Relaxed surfaces of NTiZr2 (R-3m)

Miller indices refer to the conventional cell with roughly a = 3.2 Å, c = 22.3 Å. A slab's termination, or an adsorbate's site, needn't be the most stable one. Unless it was free, the lattice is the bulk crystal's, which may come from another functional.

A (0001) slab (4 N, 4 Ti and 8 Zr atoms), relaxed in r2SCAN with the first 8 atoms held:
16
Lattice="3.1943 0 0 0 5.5814 0 0 0 27.7686" pbc="T T F"
Ti 1.597 2.596 6.334
Ti 0 5.387 6.334
Zr 0 1.598 8.715
Zr 1.597 4.389 8.715
N 1.597 0.674 10.065
N 0 3.464 10.065
Zr 1.597 2.538 11.389
Zr 0 5.328 11.389
Ti 0 1.529 13.863
Ti 1.597 4.32 13.863
Zr 1.597 0.534 16.402
Zr 0 3.325 16.402
N 1.597 2.398 17.703
N 0 5.189 17.703
Zr 0 1.468 18.97
Zr 1.597 4.259 18.97

A (0001) slab with OH added as an adsorbate (1 H, 8 N, 1 O, 8 Ti and 16 Zr atoms, net moment 3.1 μB), relaxed in r2SCAN with the first 16 atoms held:
34
Lattice="-6.3885 0 0 -3.1943 -5.5814 0 0 0 27.7686" pbc="T T F"
Ti -7.986 -2.985 6.334
Ti -4.791 -2.985 6.334
Ti -6.389 -0.195 6.334
Ti -3.194 -0.195 6.334
Zr -6.389 -3.983 8.715
Zr -3.194 -3.983 8.715
Zr -4.791 -1.192 8.715
Zr -1.597 -1.192 8.715
N -7.986 -4.908 10.065
N -4.791 -4.908 10.065
N -6.389 -2.117 10.065
N -3.194 -2.117 10.065
Zr -7.986 -3.044 11.389
Zr -4.791 -3.044 11.389
Zr -6.389 -0.253 11.389
Zr -3.194 -0.253 11.389
Ti -6.386 -4.034 13.864
Ti -3.196 -4.038 13.865
Ti -4.797 -1.282 13.87
Ti -1.592 -1.277 13.868
Zr -7.985 -5.094 16.4
Zr -4.791 -5.1 16.392
Zr -6.391 -2.31 16.387
Zr -3.191 -2.31 16.387
N -7.985 -3.247 17.7
N -4.791 -3.234 17.68
N -6.377 -0.436 17.702
N -3.205 -0.436 17.702
Zr -1.597 -1.373 18.931
Zr -6.383 -4.158 18.999
Zr -3.199 -4.158 18.999
Zr -4.791 -1.381 18.994
O -4.791 -3.233 20.342
H -4.791 -3.227 21.303

A (0001) slab with OH added as an adsorbate (1 H, 8 N, 1 O, 8 Ti and 16 Zr atoms, net moment 3.3 μB), relaxed in r2SCAN with the first 16 atoms held:
34
Lattice="-6.3885 0 0 -3.1943 -5.5814 0 0 0 27.7686" pbc="T T F"
Zr -6.389 -4.103 6.283
Zr -3.194 -4.103 6.283
Zr -4.791 -1.313 6.283
Zr -1.597 -1.313 6.283
N -7.986 -3.173 7.549
N -4.791 -3.173 7.549
N -6.389 -0.382 7.549
N -3.194 -0.382 7.549
Zr -7.986 -5.037 8.852
Zr -4.791 -5.037 8.852
Zr -6.389 -2.247 8.852
Zr -3.194 -2.247 8.852
Ti -6.389 -4.042 11.389
Ti -3.194 -4.042 11.389
Ti -4.791 -1.251 11.389
Ti -1.597 -1.251 11.389
Zr -7.986 -3.045 13.864
Zr -4.786 -3.045 13.864
Zr -3.191 -0.25 13.86
Zr -6.386 -0.247 13.865
N -7.985 -4.911 15.194
N -4.786 -4.911 15.194
N -6.385 -2.117 15.18
N -3.191 -2.12 15.191
Zr -6.385 -3.975 16.53
Zr -4.79 -1.192 16.528
Zr -1.591 -1.192 16.528
Zr -3.191 -3.981 16.568
Ti -3.189 -0.251 18.834
Ti -7.943 -3.005 18.927
Ti -4.823 -3.004 18.926
Ti -6.384 -0.304 18.927
O -6.383 -2.11 20.019
H -6.382 -2.111 20.983

A (0001) slab with OH added as an adsorbate (1 H, 8 N, 1 O, 8 Ti and 16 Zr atoms, net moment 0.1 μB), relaxed in r2SCAN with the first 16 atoms held:
34
Lattice="-6.3885 0 0 -3.1943 -5.5814 0 0 0 27.7686" pbc="T T F"
Ti -7.986 -2.985 6.334
Ti -4.791 -2.985 6.334
Ti -6.389 -0.195 6.334
Ti -3.194 -0.195 6.334
Zr -6.389 -3.983 8.715
Zr -3.194 -3.983 8.715
Zr -4.791 -1.192 8.715
Zr -1.597 -1.192 8.715
N -7.986 -4.908 10.065
N -4.791 -4.908 10.065
N -6.389 -2.117 10.065
N -3.194 -2.117 10.065
Zr -7.986 -3.044 11.389
Zr -4.791 -3.044 11.389
Zr -6.389 -0.253 11.389
Zr -3.194 -0.253 11.389
Ti -6.381 -4.054 13.865
Ti -3.198 -4.054 13.865
Ti -4.79 -1.25 13.862
Ti -1.597 -1.234 13.858
Zr -7.979 -5.077 16.404
Zr -4.785 -5.066 16.396
Zr -6.376 -2.288 16.393
Zr -3.195 -2.288 16.393
N -7.98 -3.22 17.703
N -4.785 -3.213 17.678
N -6.376 -0.41 17.719
N -3.195 -0.411 17.721
Zr -1.591 -1.359 18.916
Zr -6.369 -4.121 18.979
Zr -3.201 -4.122 18.978
Zr -4.786 -1.378 18.979
O -7.978 -5.092 20.27
H -7.979 -5.082 21.231

A (0001) slab (8 N, 8 Ti and 16 Zr atoms), relaxed in r2SCAN with the first 16 atoms held:
32
Lattice="-6.3885 0 0 -3.1943 -5.5814 0 0 0 27.7686" pbc="T T F"
Zr -6.389 -4.103 6.283
Zr -3.194 -4.103 6.283
Zr -4.791 -1.313 6.283
Zr -1.597 -1.313 6.283
N -7.986 -3.173 7.549
N -4.791 -3.173 7.549
N -6.389 -0.382 7.549
N -3.194 -0.382 7.549
Zr -7.986 -5.037 8.852
Zr -4.791 -5.037 8.852
Zr -6.389 -2.247 8.852
Zr -3.194 -2.247 8.852
Ti -6.389 -4.042 11.389
Ti -3.194 -4.042 11.389
Ti -4.791 -1.251 11.389
Ti -1.597 -1.251 11.389
Zr -7.988 -3.038 13.86
Zr -4.793 -3.038 13.86
Zr -6.39 -0.244 13.857
Zr -3.196 -0.246 13.858
N -7.987 -4.9 15.182
N -4.794 -4.901 15.182
N -6.391 -2.11 15.178
N -3.197 -2.111 15.183
Zr -6.391 -3.979 16.539
Zr -3.197 -3.976 16.539
Zr -4.793 -1.186 16.532
Zr -1.601 -1.186 16.532
Ti -7.977 -2.964 18.921
Ti -4.804 -2.964 18.921
Ti -6.391 -0.18 18.911
Ti -3.196 -0.19 18.916
